Relaxed structures: amorphous Al60B40 oxide

A learned potential made each cell by melting and quenching, and DFT then relaxed it at 0 K.

A cell of the glass, with its volume free (Al24B16O60), relaxed in r2SCAN+rVV10:
100
Lattice="10.3942 0 0 0 10.3942 0 0 0 10.3942" pbc="T T T"
B 6.039 8.885 0.073
Al 4.349 3.108 0.305
O 9.868 8.161 0.335
B 7.988 5.568 0.426
O 5.609 10.156 0.393
Al 0.904 7.163 0.495
O 8.068 4.324 0.935
B 5.58 0.969 0.999
O 2.576 6.889 1.03
Al 2.932 0.179 1.131
O 4.24 1.455 1.123
Al 8.255 1.559 1.05
O 4.14 4.596 1.05
O 8.071 6.699 1.133
O 0.505 5.604 1.247
O 6.543 1.808 1.333
Al 2.43 4.986 1.341
O 1.837 3.283 1.439
Al 4.051 7.727 1.358
Al 8.207 8.491 1.53
O 8.508 10.348 1.679
O 1.533 0.916 1.805
O 9.256 2.64 1.954
B 8.944 3.927 1.965
B 1.464 2.236 2.175
O 3.364 9.2 2.235
O 6.58 8.497 2.334
B 10.337 5.792 2.532
O 4.855 6.969 2.794
O 9.438 4.824 2.909
B 9.145 10.157 2.901
O 9.106 8.764 3.071
O 2.547 5.221 3.236
O 0.379 6.817 3.279
B 6.03 7.708 3.252
O 1.21 2.416 3.558
O 9.683 0.651 3.69
Al 2.722 9.167 3.936
Al 3.793 6.175 3.978
Al 2.034 3.832 4.197
Al 10.085 8.094 4.349
O 1.03 9.276 4.348
Al 0.909 0.754 4.361
O 2.848 0.469 4.481
O 3.601 3.235 4.584
O 6.361 7.57 4.559
O 3.183 7.656 4.805
Al 4.027 1.588 5.168
O 5.822 2.439 5.187
O 9.214 6.835 5.315
O 4.727 5.479 5.36
O 0.961 4.357 5.51
O 5.196 0.294 5.742
O 7.588 0.84 5.655
O 8.973 9.232 5.659
Al 4.848 3.761 5.937
B 6.304 1.371 5.979
O 0.612 1.47 6.04
Al 0.026 5.799 6
Al 5.764 6.771 5.99
B 7.903 9.99 6.011
O 1.065 7.224 6.455
Al 8.311 7.766 6.546
Al 2.921 7.452 6.654
O 3.806 2.463 6.808
Al 0.177 3.237 6.754
O 7.174 6.43 6.947
O 4.709 7.9 6.855
O 7.075 9.203 6.901
O 9.409 4.668 7.008
Al 5.323 9.523 7.026
B 0.022 0.839 7.152
O 6.111 4.078 7.337
O 6.184 1.613 7.492
O 9.515 1.885 7.61
O 2.959 6.005 7.713
O 0.222 10.07 7.709
Al 7.768 4.919 7.773
O 2.455 8.817 7.808
Al 0.626 8.326 7.865
O 9.3 7.778 8.027
O 1.242 3.266 8.1
B 6.398 2.9 8.182
Al 4.336 1.766 8.288
O 4.226 10.324 8.278
O 7.804 3.18 8.544
B 8.682 2.09 8.718
B 3.076 9.615 8.745
B 2.153 5.939 8.772
B 2.129 3.509 9.028
O 1.219 6.944 9.122
O 5.478 2.741 9.325
O 3.078 2.578 9.437
O 8.004 5.796 9.405
O 2.168 4.81 9.623
Al 8.59 7.536 9.61
O 8.714 1.353 9.785
O 2.627 9.785 9.989
O 7.371 8.716 10.135
O 5.093 7.925 10.383

A cell of the glass, with its volume free (Al24B16O60), relaxed in r2SCAN+rVV10:
100
Lattice="10.2083 0 0 0 10.2083 0 0 0 10.2083" pbc="T T T"
Al 9.621 0.118 0.138
O 1.801 5.858 0.1
O 9.34 8.336 0.059
O 10.165 4.453 0.228
O 7.865 0.396 0.263
Al 4.85 3.638 0.283
O 4.224 9.988 0.332
O 5.377 1.924 0.413
O 1.29 10.187 0.358
O 9.836 2.099 0.561
B 7.236 4.958 0.785
O 7.555 3.589 0.895
O 5.69 4.99 1.126
B 4.937 0.734 1.187
O 3.381 3.59 1.258
B 7.33 0.373 1.51
Al 2.495 5.097 1.536
O 8.183 5.841 1.487
B 1.198 9.438 1.537
Al 8.724 7.601 1.586
O 6.059 0.04 1.754
Al 8.575 2.582 1.804
O 2.164 8.611 1.887
O 3.755 6.271 1.978
O 10.134 9.658 2.031
Al 9.758 5.132 2.117
O 4.2 1.219 2.402
B 5.103 5.582 2.381
O 8.105 1.058 2.501
O 10.026 6.83 2.626
O 1.241 4.665 2.7
O 7.802 8.613 2.681
Al 3.267 7.703 2.874
Al 3.875 2.879 2.993
O 9.279 3.641 3.012
O 6.005 6.397 2.979
O 4.623 4.492 3.285
O 4.662 8.648 3.366
Al 6.351 7.965 3.5
Al 9.242 10.119 3.534
O 2.256 2.439 3.658
Al 4.165 0.056 3.792
Al 0.63 3.268 3.834
B 1.693 1.151 3.921
O 0.317 1.297 3.853
O 2.445 0.085 4.16
Al 0.479 7.282 4.205
O 2.225 7.277 4.206
O 9.761 8.676 4.64
O 4.811 2.709 4.752
O 8.128 0.147 4.875
O 5.226 0.424 5.1
Al 4.713 4.577 5.107
B 5.627 1.711 5.244
O 6.92 7.711 5.209
O 4.354 6.436 5.36
O 0.717 3.459 5.619
O 2.868 4.505 5.562
O 0.571 6.218 5.643
Al 2.571 6.308 5.694
Al 8.309 8.692 5.74
O 6.84 1.949 5.864
B 7.79 0.903 6.006
B 2.031 3.488 6.03
O 6.051 4.816 6.168
Al 5.75 6.867 6.329
O 9.056 1.451 6.677
O 1.077 0.816 6.883
O 2.632 2.602 6.874
O 7.42 9.917 6.884
O 8.552 4.744 7.031
Al 9.66 6.063 6.975
O 9.018 7.74 7.144
O 5.486 8.563 7.35
B 10.054 0.706 7.397
B 2.218 1.412 7.429
Al 9.011 3.103 7.391
O 2.669 6.74 7.381
B 6.193 9.702 7.418
Al 6.676 4.498 7.822
O 6.18 6.321 7.957
O 7.516 2.848 8.283
B 2.568 7.706 8.263
O 2.901 0.866 8.426
O 5.785 0.325 8.462
O 1.465 8.522 8.492
O 9.695 10.152 8.486
O 0.105 2.977 8.575
Al 9.937 8.208 8.618
O 0.081 6.194 8.671
O 5.283 3.61 8.794
Al 6.178 1.991 9.006
O 3.563 8.211 9.101
B 6.585 6.6 9.231
Al 5.171 8.913 9.339
Al 2.669 9.775 9.548
O 7.258 5.431 9.602
B 0.658 5.531 9.715
B 10.102 3.128 9.89
O 6.347 7.728 9.927
